Relaxed structures from a DFT study of vanadium (V, which isn't a vacancy) on Ag's site in Ag (Fm-3m)

They can include metastable forms and reference structures, such as a clean host or a free molecule. Learned potentials proposed many of the starting structures, and made any amorphous part.

A periodic cell (Ag107V, net moment 3.3 μB), relaxed in PBEsol:
108
Lattice="0 -12.1608 0 -12.1608 0 0 0 0 -12.1608" pbc="T T T"
Ag -8.11 -12.159 -12.159
Ag -4.051 -12.159 -12.159
Ag -8.11 -8.109 -12.159
Ag -4.051 -8.109 -12.159
Ag -10.136 -6.083 -12.159
Ag -2.025 -6.083 -12.159
Ag -10.136 -2.024 -12.159
Ag -2.025 -2.024 -12.159
Ag 0 -12.15 -12.15
Ag -10.145 -10.134 -12.15
Ag -2.016 -10.134 -12.15
Ag 0 -8.118 -12.15
Ag -10.145 -12.15 -10.134
Ag -2.016 -12.15 -10.134
Ag -8.107 -10.134 -10.134
Ag -4.054 -10.134 -10.134
V 0 -10.134 -10.134
Ag -10.145 -8.118 -10.134
Ag -6.08 -8.108 -10.134
Ag -2.016 -8.118 -10.134
Ag -8.108 -6.081 -10.134
Ag -4.053 -6.081 -10.134
Ag 0 -6.08 -10.134
Ag -10.134 -4.054 -10.134
Ag -6.08 -4.054 -10.134
Ag -2.026 -4.054 -10.134
Ag -8.108 -2.026 -10.134
Ag -4.053 -2.026 -10.134
Ag 0 -2.027 -10.134
Ag -6.08 0 -10.134
Ag -8.11 -12.159 -8.109
Ag -4.051 -12.159 -8.109
Ag 0 -12.15 -8.118
Ag -10.145 -10.134 -8.118
Ag -6.08 -10.134 -8.108
Ag -2.016 -10.134 -8.118
Ag -8.11 -8.109 -8.109
Ag -4.051 -8.109 -8.109
Ag 0 -8.118 -8.118
Ag -10.136 -6.083 -8.109
Ag -6.08 -6.081 -8.108
Ag -2.025 -6.083 -8.109
Ag -8.108 -4.054 -8.108
Ag -4.053 -4.054 -8.108
Ag 0 -4.054 -8.108
Ag -10.136 -2.024 -8.109
Ag -6.08 -2.026 -8.108
Ag -2.025 -2.024 -8.109
Ag -10.136 -12.159 -6.083
Ag -2.025 -12.159 -6.083
Ag -8.108 -10.134 -6.081
Ag -4.053 -10.134 -6.081
Ag 0 -10.134 -6.08
Ag -10.136 -8.109 -6.083
Ag -6.08 -8.108 -6.081
Ag -2.025 -8.109 -6.083
Ag -8.108 -6.081 -6.081
Ag -4.053 -6.081 -6.081
Ag 0 -6.081 -6.081
Ag -10.135 -4.054 -6.081
Ag -6.08 -4.054 -6.081
Ag -2.026 -4.054 -6.081
Ag -8.108 -2.026 -6.081
Ag -4.053 -2.026 -6.081
Ag 0 -2.026 -6.081
Ag -6.08 0.001 -6.081
Ag -10.134 -10.134 -4.054
Ag -6.08 -10.134 -4.054
Ag -2.026 -10.134 -4.054
Ag -8.108 -8.108 -4.054
Ag -4.053 -8.108 -4.054
Ag 0 -8.108 -4.054
Ag -10.135 -6.081 -4.054
Ag -6.08 -6.081 -4.054
Ag -2.026 -6.081 -4.054
Ag -8.108 -4.054 -4.054
Ag -4.053 -4.054 -4.054
Ag 0 -4.054 -4.054
Ag -10.135 -2.026 -4.054
Ag -6.08 -2.026 -4.054
Ag -2.026 -2.026 -4.054
Ag -8.108 0.001 -4.054
Ag -4.053 0.001 -4.054
Ag 0 0 -4.054
Ag -10.136 -12.159 -2.024
Ag -2.025 -12.159 -2.024
Ag -8.108 -10.134 -2.026
Ag -4.053 -10.134 -2.026
Ag 0 -10.134 -2.027
Ag -10.136 -8.109 -2.024
Ag -6.08 -8.108 -2.026
Ag -2.025 -8.109 -2.024
Ag -8.108 -6.081 -2.026
Ag -4.053 -6.081 -2.026
Ag 0 -6.081 -2.026
Ag -10.135 -4.054 -2.026
Ag -6.08 -4.054 -2.026
Ag -2.026 -4.054 -2.026
Ag -8.108 -2.026 -2.026
Ag -4.053 -2.026 -2.026
Ag 0 -2.026 -2.026
Ag -6.08 0.001 -2.026
Ag -6.08 -10.134 0
Ag -6.08 -6.081 0.001
Ag -8.108 -4.054 0.001
Ag -4.053 -4.054 0.001
Ag 0 -4.054 0
Ag -6.08 -2.026 0.001

A periodic cell (Ag107V, net moment 3.6 μB), relaxed in r2SCAN:
108
Lattice="0 -12.3149 0 -12.3149 0 0 0 0 -12.3149" pbc="T T T"
Ag 0 -12.306 -12.306
Ag -10.271 -10.262 -12.306
Ag -6.157 -10.262 -12.314
Ag -2.044 -10.262 -12.306
Ag 0 -8.218 -12.306
Ag 0 -4.105 -12.314
Ag -10.271 -12.306 -10.262
Ag -6.157 -12.314 -10.262
Ag -2.044 -12.306 -10.262
Ag -8.213 -10.262 -10.262
Ag -4.102 -10.262 -10.262
V 0 -10.262 -10.262
Ag -10.271 -8.218 -10.262
Ag -6.157 -8.211 -10.262
Ag -2.044 -8.218 -10.262
Ag -8.21 -6.158 -10.262
Ag -4.105 -6.158 -10.262
Ag 0 -6.161 -10.262
Ag -10.264 -4.105 -10.262
Ag -6.157 -4.105 -10.262
Ag -2.051 -4.105 -10.262
Ag -8.21 -2.052 -10.262
Ag -4.105 -2.052 -10.262
Ag 0 -2.049 -10.262
Ag 0 -12.306 -8.218
Ag -10.271 -10.262 -8.218
Ag -6.157 -10.262 -8.211
Ag -2.044 -10.262 -8.218
Ag -8.212 -8.211 -8.211
Ag -4.103 -8.211 -8.211
Ag 0 -8.218 -8.218
Ag -10.264 -6.159 -8.211
Ag -6.157 -6.158 -8.211
Ag -2.051 -6.159 -8.211
Ag -8.211 -4.105 -8.211
Ag -4.104 -4.105 -8.211
Ag 0 -4.105 -8.211
Ag -10.264 -2.051 -8.211
Ag -6.157 -2.052 -8.211
Ag -2.051 -2.051 -8.211
Ag -8.212 0.001 -8.211
Ag -4.103 0.001 -8.211
Ag -8.21 -10.262 -6.158
Ag -4.105 -10.262 -6.158
Ag 0 -10.262 -6.161
Ag -10.264 -8.211 -6.159
Ag -6.157 -8.211 -6.158
Ag -2.051 -8.211 -6.159
Ag -8.21 -6.158 -6.158
Ag -4.105 -6.158 -6.158
Ag 0 -6.158 -6.158
Ag -10.263 -4.105 -6.158
Ag -6.157 -4.105 -6.158
Ag -2.052 -4.105 -6.158
Ag -8.21 -2.052 -6.158
Ag -4.105 -2.052 -6.158
Ag 0 -2.052 -6.158
Ag -10.264 0.001 -6.159
Ag -6.157 0.001 -6.158
Ag -2.051 0.001 -6.159
Ag 0 -12.314 -4.105
Ag -10.264 -10.262 -4.105
Ag -6.157 -10.262 -4.105
Ag -2.051 -10.262 -4.105
Ag -8.211 -8.211 -4.105
Ag -4.104 -8.211 -4.105
Ag 0 -8.211 -4.105
Ag -10.263 -6.158 -4.105
Ag -6.157 -6.158 -4.105
Ag -2.052 -6.158 -4.105
Ag -8.211 -4.105 -4.105
Ag -4.104 -4.105 -4.105
Ag 0 -4.105 -4.105
Ag -10.263 -2.052 -4.105
Ag -6.157 -2.051 -4.105
Ag -2.052 -2.052 -4.105
Ag -8.211 0.001 -4.105
Ag -4.104 0.001 -4.105
Ag -8.21 -10.262 -2.052
Ag -4.105 -10.262 -2.052
Ag -10.264 -8.211 -2.051
Ag -6.157 -8.211 -2.052
Ag -2.051 -8.211 -2.051
Ag -8.21 -6.158 -2.052
Ag -4.105 -6.158 -2.052
Ag 0 -6.158 -2.052
Ag -10.263 -4.105 -2.052
Ag -6.157 -4.105 -2.051
Ag -2.052 -4.105 -2.052
Ag -8.21 -2.052 -2.052
Ag -4.105 -2.052 -2.052
Ag 0 -2.052 -2.052
Ag -10.264 0.001 -2.051
Ag -6.157 0.001 -2.052
Ag -2.051 0.001 -2.051
Ag 0 -10.262 -2.049
Ag -8.212 -8.211 0.001
Ag -4.103 -8.211 0.001
Ag -10.264 -6.159 0.001
Ag -6.157 -6.158 0.001
Ag -2.051 -6.159 0.001
Ag -8.211 -4.105 0.001
Ag -4.104 -4.105 0.001
Ag -10.264 -2.051 0.001
Ag -6.157 -2.052 0.001
Ag -2.051 -2.051 0.001
Ag -8.212 0.001 0.001
Ag -4.103 0.001 0.001

A periodic cell (Ag107V, net moment 3.5 μB), relaxed in RPBE:
108
Lattice="0 -12.6344 0 -12.6344 0 0 0 0 -12.6344" pbc="T T T"
Ag -8.426 -12.632 -12.632
Ag -4.209 -12.632 -12.632
Ag 0 -12.619 -12.619
Ag -10.544 -10.529 -12.619
Ag -6.317 -10.529 -12.633
Ag -2.091 -10.529 -12.619
Ag -8.426 -8.425 -12.632
Ag -4.209 -8.425 -12.632
Ag 0 -8.438 -12.619
Ag -10.531 -6.32 -12.632
Ag -2.104 -6.32 -12.632
Ag 0 -4.211 -12.633
Ag -10.531 -2.103 -12.632
Ag -2.104 -2.103 -12.632
Ag -10.544 -12.619 -10.529
Ag -6.317 -12.633 -10.529
Ag -2.091 -12.619 -10.529
Ag -8.426 -10.529 -10.529
Ag -4.208 -10.529 -10.529
V 0 -10.529 -10.529
Ag -10.544 -8.438 -10.529
Ag -6.317 -8.424 -10.529
Ag -2.091 -8.438 -10.529
Ag -8.425 -6.319 -10.529
Ag -4.21 -6.319 -10.529
Ag 0 -6.32 -10.529
Ag -10.53 -4.211 -10.529
Ag -6.317 -4.211 -10.529
Ag -2.104 -4.211 -10.529
Ag -8.425 -2.104 -10.529
Ag -4.21 -2.104 -10.529
Ag 0 -2.103 -10.529
Ag -8.426 -12.632 -8.425
Ag -4.209 -12.632 -8.425
Ag 0 -12.619 -8.438
Ag -10.544 -10.529 -8.438
Ag -6.317 -10.529 -8.424
Ag -2.091 -10.529 -8.438
Ag -8.426 -8.425 -8.425
Ag -4.209 -8.425 -8.425
Ag 0 -8.438 -8.438
Ag -10.531 -6.32 -8.425
Ag -6.317 -6.318 -8.424
Ag -2.104 -6.32 -8.425
Ag -8.424 -4.211 -8.424
Ag -4.211 -4.211 -8.424
Ag 0 -4.211 -8.424
Ag -10.531 -2.103 -8.425
Ag -6.317 -2.105 -8.424
Ag -2.104 -2.103 -8.425
Ag -10.531 -12.632 -6.32
Ag -2.104 -12.632 -6.32
Ag -8.425 -10.529 -6.319
Ag -4.21 -10.529 -6.319
Ag 0 -10.529 -6.32
Ag -10.531 -8.425 -6.32
Ag -6.317 -8.424 -6.318
Ag -2.104 -8.425 -6.32
Ag -8.424 -6.318 -6.318
Ag -4.211 -6.318 -6.318
Ag 0 -6.319 -6.319
Ag -10.53 -4.211 -6.318
Ag -6.317 -4.211 -6.319
Ag -2.105 -4.211 -6.318
Ag -8.424 -2.105 -6.318
Ag -4.211 -2.105 -6.318
Ag 0 -2.104 -6.319
Ag -6.317 0.001 -6.318
Ag 0 -12.633 -4.211
Ag -10.53 -10.529 -4.211
Ag -6.317 -10.529 -4.211
Ag -2.104 -10.529 -4.211
Ag -8.424 -8.424 -4.211
Ag -4.211 -8.424 -4.211
Ag 0 -8.424 -4.211
Ag -10.53 -6.318 -4.211
Ag -6.317 -6.319 -4.211
Ag -2.105 -6.318 -4.211
Ag -8.424 -4.211 -4.211
Ag -4.21 -4.211 -4.211
Ag 0 -4.211 -4.211
Ag -10.53 -2.105 -4.211
Ag -6.317 -2.104 -4.211
Ag -2.105 -2.105 -4.211
Ag -8.424 0.001 -4.211
Ag -4.211 0.001 -4.211
Ag -10.531 -12.632 -2.103
Ag -2.104 -12.632 -2.103
Ag -8.425 -10.529 -2.104
Ag -4.21 -10.529 -2.104
Ag 0 -10.529 -2.103
Ag -10.531 -8.425 -2.103
Ag -6.317 -8.424 -2.105
Ag -2.104 -8.425 -2.103
Ag -8.424 -6.318 -2.105
Ag -4.211 -6.318 -2.105
Ag 0 -6.319 -2.104
Ag -10.53 -4.211 -2.105
Ag -6.317 -4.211 -2.104
Ag -2.105 -4.211 -2.105
Ag -8.424 -2.105 -2.105
Ag -4.211 -2.105 -2.105
Ag 0 -2.104 -2.104
Ag -6.317 0.001 -2.105
Ag -6.317 -6.318 0.001
Ag -8.424 -4.211 0.001
Ag -4.211 -4.211 0.001
Ag -6.317 -2.105 0.001
